Relaxed structures from a DFT study of SiBr2I adsorbed on Si-terminated tetragonal MoSi2(112)

They can include metastable forms and reference structures, such as a clean host or a free molecule. Learned potentials proposed many of the starting structures, and made any amorphous part.

A slab (Br2IMo24Si61), relaxed in rev-vdW-DF2 with the first 48 atoms held:
88
Lattice="12.8556 0 0 -3.222 9.6417 0 0 0 25" pbc="T T F"
Si 3.178 3.18 6
Si 9.606 3.18 6
Si -0.039 6.394 6
Si 6.389 6.394 6
Si 3.172 9.608 6
Si 9.6 9.608 6
Si 5.609 2.397 6.673
Si 12.036 2.397 6.673
Si 2.392 5.611 6.673
Si 8.82 5.611 6.673
Si -0.825 8.825 6.673
Si 5.603 8.825 6.673
Mo 1.581 1.583 7.321
Mo 8.009 1.583 7.321
Mo 4.793 4.797 7.321
Mo 11.22 4.797 7.321
Mo 1.576 8.011 7.321
Mo 8.004 8.011 7.321
Si 3.982 0.769 7.968
Si 10.41 0.769 7.968
Si 0.765 3.983 7.968
Si 7.193 3.983 7.968
Si 3.977 7.197 7.968
Si 10.404 7.197 7.968
Si 3.196 3.199 8.641
Si 9.624 3.199 8.641
Si -0.02 6.413 8.641
Si 6.407 6.413 8.641
Si 3.191 9.627 8.641
Si 9.619 9.627 8.641
Mo 5.597 2.385 9.289
Mo 12.024 2.385 9.289
Mo 2.38 5.599 9.289
Mo 8.808 5.599 9.289
Mo -0.836 8.813 9.289
Mo 5.591 8.813 9.289
Si 1.57 1.571 9.937
Si 7.997 1.571 9.937
Si 4.781 4.785 9.937
Si 11.209 4.785 9.937
Si 1.564 7.999 9.937
Si 7.992 7.999 9.937
Si 4 0.787 10.609
Si 10.428 0.787 10.609
Si 0.784 4.001 10.609
Si 7.212 4.001 10.609
Si 3.995 7.215 10.609
Si 10.423 7.215 10.609
Mo 3.189 3.198 11.258
Mo 9.615 3.188 11.268
Mo -0.029 6.401 11.267
Mo 6.386 6.409 11.302
Mo 3.192 9.596 11.275
Mo 9.61 9.61 11.258
Si 12.041 2.408 11.844
Si 2.367 5.629 11.828
Si -0.825 8.825 11.849
Si 5.593 8.855 11.845
Si 5.623 2.386 11.863
Si 8.818 5.604 11.863
Si 8.067 8.004 12.646
Si 1.575 1.547 12.712
Si 8.039 1.57 12.742
Si 4.808 4.766 12.702
Si 11.233 4.777 12.721
Si 1.569 7.992 12.752
Mo 4.025 0.8 13.152
Mo 10.48 0.813 13.156
Mo 0.802 4.01 13.169
Mo 7.235 4.011 13.179
Mo -2.41 7.234 13.174
Mo 4.009 7.255 13.294
Si 6.426 0.005 13.829
Si 3.214 3.066 13.822
Si 9.653 3.118 13.875
Si 6.424 6.291 13.888
Si 0.005 6.354 13.877
Si 9.655 9.572 13.867
Si -0.585 2.288 14.319
Si 2.704 5.312 14.298
Si 9.124 5.451 14.344
Si 6.126 8.607 14.316
Si -0.6 8.721 14.338
Si 5.794 2.327 14.383
Si 3.715 7.508 15.731
Br 5.599 8.464 16.907
Br 2.056 8.573 16.873
I 3.445 5.167 17.011

A slab (Br2IMo24Si61), relaxed in rev-vdW-DF2 with the first 48 atoms held:
88
Lattice="12.8556 0 0 -3.222 9.6417 0 0 0 25" pbc="T T F"
Si 3.178 3.18 6
Si 9.606 3.18 6
Si -0.039 6.394 6
Si 6.389 6.394 6
Si 3.172 9.608 6
Si 9.6 9.608 6
Si 5.609 2.397 6.673
Si 12.036 2.397 6.673
Si 2.392 5.611 6.673
Si 8.82 5.611 6.673
Si -0.825 8.825 6.673
Si 5.603 8.825 6.673
Mo 1.581 1.583 7.321
Mo 8.009 1.583 7.321
Mo 4.793 4.797 7.321
Mo 11.22 4.797 7.321
Mo 1.576 8.011 7.321
Mo 8.004 8.011 7.321
Si 3.982 0.769 7.968
Si 10.41 0.769 7.968
Si 0.765 3.983 7.968
Si 7.193 3.983 7.968
Si 3.977 7.197 7.968
Si 10.404 7.197 7.968
Si 3.196 3.199 8.641
Si 9.624 3.199 8.641
Si -0.02 6.413 8.641
Si 6.407 6.413 8.641
Si 3.191 9.627 8.641
Si 9.619 9.627 8.641
Mo 5.597 2.385 9.289
Mo 12.024 2.385 9.289
Mo 2.38 5.599 9.289
Mo 8.808 5.599 9.289
Mo -0.836 8.813 9.289
Mo 5.591 8.813 9.289
Si 1.57 1.571 9.937
Si 7.997 1.571 9.937
Si 4.781 4.785 9.937
Si 11.209 4.785 9.937
Si 1.564 7.999 9.937
Si 7.992 7.999 9.937
Si 4 0.787 10.609
Si 10.428 0.787 10.609
Si 0.784 4.001 10.609
Si 7.212 4.001 10.609
Si 3.995 7.215 10.609
Si 10.423 7.215 10.609
Mo 3.191 3.191 11.266
Mo 9.615 3.189 11.264
Mo -0.028 6.403 11.263
Mo 6.41 6.4 11.257
Mo 3.18 9.623 11.262
Mo 9.612 9.617 11.263
Si 5.605 2.405 11.847
Si 12.031 2.403 11.847
Si 2.396 5.615 11.849
Si 8.816 5.619 11.848
Si -0.825 8.831 11.845
Si 5.608 8.831 11.844
Si 1.593 1.567 12.725
Si 8.017 1.565 12.723
Si 4.796 4.796 12.743
Si 11.23 4.782 12.729
Si 1.593 7.991 12.738
Si 8.013 7.996 12.732
Mo 4.018 7.227 13.136
Mo 4.024 0.809 13.174
Mo 10.449 0.805 13.174
Mo 0.801 4.015 13.159
Mo 7.229 4.017 13.17
Mo -2.406 7.233 13.171
Si 9.644 3.141 13.864
Si 3.195 3.155 13.861
Si 0.02 6.344 13.863
Si 6.419 6.358 13.866
Si 3.21 9.55 13.873
Si 9.64 9.568 13.863
Si -0.578 2.289 14.312
Si 5.831 2.282 14.315
Si 9.041 5.504 14.316
Si -0.581 8.705 14.313
Si 5.774 8.727 14.306
Si 2.616 5.497 14.406
Si 2.665 5.636 16.747
Br 4.814 5.56 17.414
I 1.696 7.82 17.436
Br 1.574 3.98 17.795

A slab (Br2IMo24Si61), relaxed in rev-vdW-DF2 with the first 48 atoms held:
88
Lattice="12.8556 0 0 -3.222 9.6417 0 0 0 25" pbc="T T F"
Si 3.178 3.18 6
Si 9.606 3.18 6
Si -0.039 6.394 6
Si 6.389 6.394 6
Si 3.172 9.608 6
Si 9.6 9.608 6
Si 5.609 2.397 6.673
Si 12.036 2.397 6.673
Si 2.392 5.611 6.673
Si 8.82 5.611 6.673
Si -0.825 8.825 6.673
Si 5.603 8.825 6.673
Mo 1.581 1.583 7.321
Mo 8.009 1.583 7.321
Mo 4.793 4.797 7.321
Mo 11.22 4.797 7.321
Mo 1.576 8.011 7.321
Mo 8.004 8.011 7.321
Si 3.982 0.769 7.968
Si 10.41 0.769 7.968
Si 0.765 3.983 7.968
Si 7.193 3.983 7.968
Si 3.977 7.197 7.968
Si 10.404 7.197 7.968
Si 3.196 3.199 8.641
Si 9.624 3.199 8.641
Si -0.02 6.413 8.641
Si 6.407 6.413 8.641
Si 3.191 9.627 8.641
Si 9.619 9.627 8.641
Mo 5.597 2.385 9.289
Mo 12.024 2.385 9.289
Mo 2.38 5.599 9.289
Mo 8.808 5.599 9.289
Mo -0.836 8.813 9.289
Mo 5.591 8.813 9.289
Si 1.57 1.571 9.937
Si 7.997 1.571 9.937
Si 4.781 4.785 9.937
Si 11.209 4.785 9.937
Si 1.564 7.999 9.937
Si 7.992 7.999 9.937
Si 4 0.787 10.609
Si 10.428 0.787 10.609
Si 0.784 4.001 10.609
Si 7.212 4.001 10.609
Si 3.995 7.215 10.609
Si 10.423 7.215 10.609
Mo 3.187 3.187 11.269
Mo 9.617 3.2 11.259
Mo -0.043 6.408 11.299
Mo 6.399 6.4 11.267
Mo 3.181 9.61 11.259
Mo 9.621 9.595 11.278
Si 5.612 2.408 11.845
Si 8.793 5.631 11.824
Si 5.603 8.824 11.846
Si -0.835 8.855 11.846
Si 12.053 2.385 11.864
Si 2.391 5.604 11.864
Si 1.64 8.002 12.644
Si 8.003 1.546 12.709
Si 1.611 1.57 12.744
Si 4.807 4.777 12.723
Si 11.238 4.763 12.694
Si 7.997 7.992 12.75
Mo 10.452 0.8 13.146
Mo 4.052 0.813 13.161
Mo 0.808 4.011 13.179
Mo 7.232 4.012 13.174
Mo 4.019 7.235 13.175
Mo -2.421 7.254 13.293
Si 12.851 0.008 13.836
Si 9.641 3.059 13.826
Si 3.226 3.119 13.876
Si -0.005 6.286 13.885
Si 6.438 6.353 13.877
Si 3.227 9.57 13.868
Si 5.852 2.284 14.318
Si 9.155 5.305 14.286
Si 2.699 5.45 14.345
Si -0.296 8.596 14.311
Si 5.835 8.719 14.333
Si -0.638 2.331 14.386
Si 10.125 7.495 15.724
Br 9.801 5.277 16.792
Br -0.84 8.324 16.949
I 8.322 8.629 17.058

A slab (Br2IMo24Si61), relaxed in rev-vdW-DF2 with the first 48 atoms held:
88
Lattice="12.8556 0 0 -3.222 9.6417 0 0 0 25" pbc="T T F"
Si 3.178 3.18 6
Si 9.606 3.18 6
Si -0.039 6.394 6
Si 6.389 6.394 6
Si 3.172 9.608 6
Si 9.6 9.608 6
Si 5.609 2.397 6.673
Si 12.036 2.397 6.673
Si 2.392 5.611 6.673
Si 8.82 5.611 6.673
Si -0.825 8.825 6.673
Si 5.603 8.825 6.673
Mo 1.581 1.583 7.321
Mo 8.009 1.583 7.321
Mo 4.793 4.797 7.321
Mo 11.22 4.797 7.321
Mo 1.576 8.011 7.321
Mo 8.004 8.011 7.321
Si 3.982 0.769 7.968
Si 10.41 0.769 7.968
Si 0.765 3.983 7.968
Si 7.193 3.983 7.968
Si 3.977 7.197 7.968
Si 10.404 7.197 7.968
Si 3.196 3.199 8.641
Si 9.624 3.199 8.641
Si -0.02 6.413 8.641
Si 6.407 6.413 8.641
Si 3.191 9.627 8.641
Si 9.619 9.627 8.641
Mo 5.597 2.385 9.289
Mo 12.024 2.385 9.289
Mo 2.38 5.599 9.289
Mo 8.808 5.599 9.289
Mo -0.836 8.813 9.289
Mo 5.591 8.813 9.289
Si 1.57 1.571 9.937
Si 7.997 1.571 9.937
Si 4.781 4.785 9.937
Si 11.209 4.785 9.937
Si 1.564 7.999 9.937
Si 7.992 7.999 9.937
Si 4 0.787 10.609
Si 10.428 0.787 10.609
Si 0.784 4.001 10.609
Si 7.212 4.001 10.609
Si 3.995 7.215 10.609
Si 10.423 7.215 10.609
Mo 3.187 3.189 11.263
Mo 9.619 3.191 11.266
Mo -0.018 6.401 11.257
Mo 6.4 6.404 11.265
Mo 3.185 9.617 11.263
Mo 9.608 9.623 11.261
Si 5.604 2.403 11.846
Si 12.033 2.404 11.846
Si 2.389 5.617 11.848
Si 8.824 5.615 11.85
Si -0.82 8.831 11.843
Si 5.603 8.831 11.847
Si 1.589 1.566 12.725
Si 8.021 1.568 12.726
Si 4.801 4.784 12.732
Si 11.224 4.796 12.745
Si 1.585 7.996 12.729
Si 8.021 7.992 12.739
Mo -2.41 7.228 13.134
Mo 4.022 0.805 13.175
Mo 10.451 0.809 13.176
Mo 0.802 4.017 13.167
Mo 7.228 4.015 13.159
Mo 4.02 7.233 13.171
Si 3.216 3.146 13.863
Si 9.624 3.161 13.861
Si 6.445 6.347 13.865
Si -0.012 6.356 13.871
Si 3.211 9.57 13.862
Si 9.64 9.553 13.87
Si -0.601 2.288 14.315
Si 5.844 2.295 14.313
Si 2.597 5.515 14.319
Si -0.653 8.726 14.305
Si 5.829 8.716 14.315
Si 9.036 5.506 14.406
Si 9.104 5.642 16.747
I -1.371 5.469 17.438
Br 8.3 7.64 17.402
Br 7.95 4.035 17.802

A slab (Br2IMo24Si61), relaxed in rev-vdW-DF2 with the first 48 atoms held:
88
Lattice="12.8556 0 0 -3.222 9.6417 0 0 0 25" pbc="T T F"
Si 3.178 3.18 6
Si 9.606 3.18 6
Si -0.039 6.394 6
Si 6.389 6.394 6
Si 3.172 9.608 6
Si 9.6 9.608 6
Si 5.609 2.397 6.673
Si 12.036 2.397 6.673
Si 2.392 5.611 6.673
Si 8.82 5.611 6.673
Si -0.825 8.825 6.673
Si 5.603 8.825 6.673
Mo 1.581 1.583 7.321
Mo 8.009 1.583 7.321
Mo 4.793 4.797 7.321
Mo 11.22 4.797 7.321
Mo 1.576 8.011 7.321
Mo 8.004 8.011 7.321
Si 3.982 0.769 7.968
Si 10.41 0.769 7.968
Si 0.765 3.983 7.968
Si 7.193 3.983 7.968
Si 3.977 7.197 7.968
Si 10.404 7.197 7.968
Si 3.196 3.199 8.641
Si 9.624 3.199 8.641
Si -0.02 6.413 8.641
Si 6.407 6.413 8.641
Si 3.191 9.627 8.641
Si 9.619 9.627 8.641
Mo 5.597 2.385 9.289
Mo 12.024 2.385 9.289
Mo 2.38 5.599 9.289
Mo 8.808 5.599 9.289
Mo -0.836 8.813 9.289
Mo 5.591 8.813 9.289
Si 1.57 1.571 9.937
Si 7.997 1.571 9.937
Si 4.781 4.785 9.937
Si 11.209 4.785 9.937
Si 1.564 7.999 9.937
Si 7.992 7.999 9.937
Si 4 0.787 10.609
Si 10.428 0.787 10.609
Si 0.784 4.001 10.609
Si 7.212 4.001 10.609
Si 3.995 7.215 10.609
Si 10.423 7.215 10.609
Mo 3.188 3.187 11.267
Mo 9.602 3.194 11.298
Mo -0.029 6.396 11.259
Mo 6.409 6.381 11.277
Mo 3.184 9.627 11.26
Mo 9.609 9.616 11.268
Si 5.584 2.416 11.825
Si 2.391 5.611 11.849
Si 8.811 5.639 11.849
Si -0.82 8.835 11.844
Si 12.034 2.391 11.863
Si 5.619 8.812 11.864
Si -1.574 4.79 12.649
Si 1.595 1.563 12.72
Si 8.024 1.55 12.697
Si 4.784 4.777 12.749
Si 1.571 7.976 12.712
Si 8.035 7.998 12.74
Mo 4.019 0.798 13.169
Mo 10.452 0.798 13.18
Mo 0.807 4.021 13.175
Mo -2.38 7.241 13.154
Mo 4.019 7.228 13.151
Mo 7.223 4.038 13.292
Si 6.421 6.435 13.831
Si 3.208 9.495 13.828
Si 3.224 3.138 13.877
Si 9.636 3.077 13.881
Si 0.017 6.36 13.867
Si 9.648 9.545 13.876
Si 5.921 2.1 14.297
Si -0.514 2.237 14.343
Si 9.354 5.389 14.33
Si 2.621 5.505 14.338
Si -0.591 8.718 14.317
Si 5.789 8.755 14.384
Si 6.889 4.286 15.719
Br 6.423 2.076 16.797
Br 5.249 5.373 16.869
I 8.966 5.13 17.129
